Relaxed structures: Im-3m Li(110) on Pm-3m LaPb3(110)

4 cells of Li(110) on 1 of LaPb3(110), with [1-10] along [001]; the film is strained by +0.2% and +0.2% in the plane and −0.1% along its normal. The learned potential PET-MAD placed the film on the substrate, for up to three pairs of terminations. DFT then relaxed up to 6 Å on each side of the interface, with the rest of the substrate held and the rest of the film rigid, and the same atoms of each slab alone.

The interface (La4Li20Pb12), relaxed in r2SCAN+rVV10:
36
Lattice="4.921 0 0 0 6.9593 0 0 0 38.4" pbc="T T F"
Pb 0.01 3.49 7.284
La 4.917 0.012 7.825
Pb 2.457 1.898 9.012
Pb 2.459 5.082 9.019
La 4.915 3.482 10.927
Pb 0.006 0.003 11.04
Pb 2.461 1.74 12.62
Pb 2.461 5.22 12.62
La 0 0 14.36
Pb 0 3.48 14.36
Pb 2.46 1.713 16.078
Pb 2.46 5.222 16.076
La 0 3.461 17.769
Pb 0 6.939 17.981
Pb 2.461 1.733 19.539
Pb 2.461 5.17 19.547
Li 0.002 1.676 21.137
Li 0.002 5.199 21.15
Li 2.467 3.437 21.816
Li 2.466 6.929 21.803
Li 0.027 3.424 23.936
Li 0.026 6.91 23.918
Li 2.493 5.185 24.146
Li 2.493 1.678 24.157
Li 0.049 1.687 26.567
Li 2.509 3.427 26.567
Li 0.049 5.167 26.567
Li 2.509 6.907 26.567
Li 2.507 1.69 28.982
Li 0.046 3.43 28.982
Li 2.507 5.17 28.982
Li 0.046 6.909 28.982
Li 0.038 1.692 31.343
Li 2.498 3.432 31.343
Li 0.038 5.172 31.343
Li 2.498 6.911 31.343

The strained slab of Im-3m Li(110) alone (Li20), relaxed in r2SCAN+rVV10:
20
Lattice="4.921 0 0 0 6.9593 0 0 0 23.04" pbc="T T F"
Li 0.048 1.678 6.748
Li 2.509 3.418 6.748
Li 0.048 5.158 6.748
Li 2.509 6.897 6.748
Li 2.517 1.676 9.107
Li 0.057 3.416 9.107
Li 2.517 5.155 9.107
Li 0.057 6.895 9.107
Li 0.06 1.672 11.517
Li 2.521 3.412 11.517
Li 0.06 5.152 11.517
Li 2.521 6.892 11.517
Li 2.518 1.675 13.932
Li 0.058 3.415 13.932
Li 2.518 5.155 13.932
Li 0.058 6.895 13.932
Li 0.049 1.677 16.292
Li 2.51 3.417 16.292
Li 0.049 5.157 16.292
Li 2.51 6.897 16.292

The interface (La4Li20Pb12), relaxed in r2SCAN+rVV10:
36
Lattice="4.921 0 0 0 6.9593 0 0 0 38.4" pbc="T T F"
Pb 2.451 1.826 7.082
Pb 4.913 0.043 8.131
La 4.917 3.52 8.727
Pb 2.464 1.577 10.221
Pb 2.458 5.215 10.294
La 4.918 0.023 12.014
Pb 0 3.503 12.055
Pb 2.461 1.74 13.727
Pb 2.461 5.22 13.727
Pb 0 0.036 15.387
La 4.92 3.502 15.484
Pb 2.459 5.251 17.145
Pb 2.459 1.844 17.234
La 4.92 6.952 18.735
Pb 4.91 3.425 19.041
Li 2.433 2.423 20.433
Pb 2.47 5.337 20.432
Li 0.011 4.793 21.686
Li 4.867 1.76 21.983
Li 2.4 0.182 22.315
Li 2.481 4.251 23.352
Li 4.92 6.467 24.303
Li 2.495 1.466 24.642
Li 0.035 3.085 24.554
Li 0.05 1.374 26.953
Li 2.51 3.114 26.953
Li 0.05 4.854 26.953
Li 2.51 6.594 26.953
Li 2.508 1.377 29.368
Li 0.047 3.117 29.368
Li 2.508 4.857 29.368
Li 0.047 6.597 29.368
Li 0.039 1.379 31.729
Li 2.499 3.119 31.729
Li 0.039 4.859 31.729
Li 2.499 6.599 31.729

The interface (La4Li20Pb12), relaxed in r2SCAN+rVV10:
36
Lattice="4.921 0 0 0 6.9593 0 0 0 38.4" pbc="T T F"
Pb 2.459 1.65 7.227
Pb 2.462 5.309 7.242
Pb 0 0.004 8.664
La 4.92 3.485 9.004
Pb 2.465 1.726 10.618
Pb 2.463 5.241 10.621
La 0 0 12.371
Pb 0 3.48 12.371
Pb 2.461 1.74 14.111
Pb 2.461 5.22 14.111
Pb 4.918 0.021 15.735
La 4.916 3.484 15.879
Pb 2.453 5.117 17.62
Pb 2.452 1.818 17.68
La 4.91 6.933 18.949
Pb 4.902 3.459 19.444
Li 2.432 4.429 20.784
Li 2.438 1.108 21.185
Li 4.879 5.595 21.907
Li 4.889 2.528 21.98
Li 2.396 5.953 23.714
Li 2.398 2.58 23.914
Li 4.853 0.683 24.131
Li 4.849 4.189 24.413
Li 2.311 0.723 26.65
Li 4.771 2.463 26.65
Li 2.311 4.202 26.65
Li 4.771 5.942 26.65
Li 4.769 0.726 29.065
Li 2.308 2.466 29.065
Li 4.769 4.205 29.065
Li 2.308 5.945 29.065
Li 2.3 0.728 31.425
Li 4.76 2.467 31.425
Li 2.3 4.207 31.425
Li 4.76 5.947 31.425
